Relaxed point defects in Er2Hf2O7 (Fd-3m)

Each is one defect in a periodic cell, named by the atoms that it adds and removes. Nearby atoms may have rearranged, and its site needn't be the most stable one. Unless it was free, the lattice is the bulk crystal's, which may come from another functional.

One interstitial O atom (Er16Hf16O57, charge -2), loosely relaxed in r2SCAN:
89
Lattice="0 10.3866 0 -10.3866 0 0 0 0 10.3866" pbc="T T T"
Er -10.371 0.008 0.01
Hf -5.205 0.019 0.015
Er -7.759 2.628 0.012
Hf -2.616 2.607 0.015
Hf -10.368 5.181 0.015
Er -5.224 5.157 0.014
Hf -7.779 7.769 0.014
Er -2.614 7.779 0.017
O -6.492 9.087 0.949
O -1.297 3.893 0.952
O -9.084 1.297 1.297
O -6.109 1.323 1.321
O -1.687 1.27 1.266
O -3.922 3.517 1.322
O -9.062 4.277 1.322
O -6.872 6.466 1.321
O -3.897 6.485 1.297
O -0.911 6.519 1.265
O -9.116 8.704 1.265
O -3.867 9.471 1.264
O -6.493 3.894 1.41
O -1.297 9.089 1.735
Er -7.757 0.017 2.633
Hf -2.617 0.018 2.602
Er -10.367 2.632 2.62
Er -2.617 5.16 2.628
Hf -10.368 7.77 2.604
Er -5.224 7.771 2.618
Hf -5.285 2.685 2.682
Hf -7.699 5.103 2.681
O -3.923 1.322 3.505
O -9.061 6.465 3.506
O -1.3 0.955 3.891
O -6.492 1.418 3.892
O -8.971 3.896 3.891
O -6.49 3.897 3.889
O -4.011 3.891 3.893
O -1.296 3.893 3.892
O -6.492 6.377 3.892
O -1.297 6.839 3.891
O -9.432 9.091 3.887
O -6.491 9.082 3.892
O -3.55 9.088 3.891
O -9.063 1.325 4.273
O -3.92 6.463 4.269
Hf -7.7 2.687 5.098
Hf -5.281 5.102 5.099
Hf -10.367 0.019 5.178
Er -5.228 0.019 5.153
Er -2.615 2.629 5.161
Er -10.367 5.163 5.157
Er -7.758 7.771 5.161
Hf -2.617 7.77 5.178
O -1.299 9.088 6.046
O -6.492 3.896 6.368
O -6.875 1.324 6.461
O -3.903 1.303 6.482
O -0.91 1.272 6.513
O -9.062 3.515 6.46
O -3.922 4.278 6.463
O -9.084 6.486 6.487
O -6.107 6.465 6.459
O -1.686 6.519 6.515
O -3.868 8.702 6.514
O -9.117 9.473 6.515
O -1.298 3.895 6.831
O -6.493 9.087 6.831
Hf -7.78 0.019 7.765
Er -2.618 0.016 7.769
Hf -10.367 2.608 7.767
Er -5.228 2.633 7.766
Er -7.756 5.159 7.773
Hf -2.617 5.182 7.768
Er -10.372 7.776 7.771
Hf -5.204 7.769 7.766
O -9.117 1.269 8.697
O -3.866 6.521 8.697
O -6.492 0.952 9.084
O -1.3 1.746 9.083
O -9.43 3.893 9.086
O -6.492 3.893 9.086
O -3.551 3.895 9.085
O -1.296 6.046 9.083
O -6.493 6.838 9.082
O -8.647 9.088 9.085
O -4.337 9.09 9.081
O -1.303 9.089 9.082
O -3.868 1.271 9.472
O -9.115 6.517 9.472
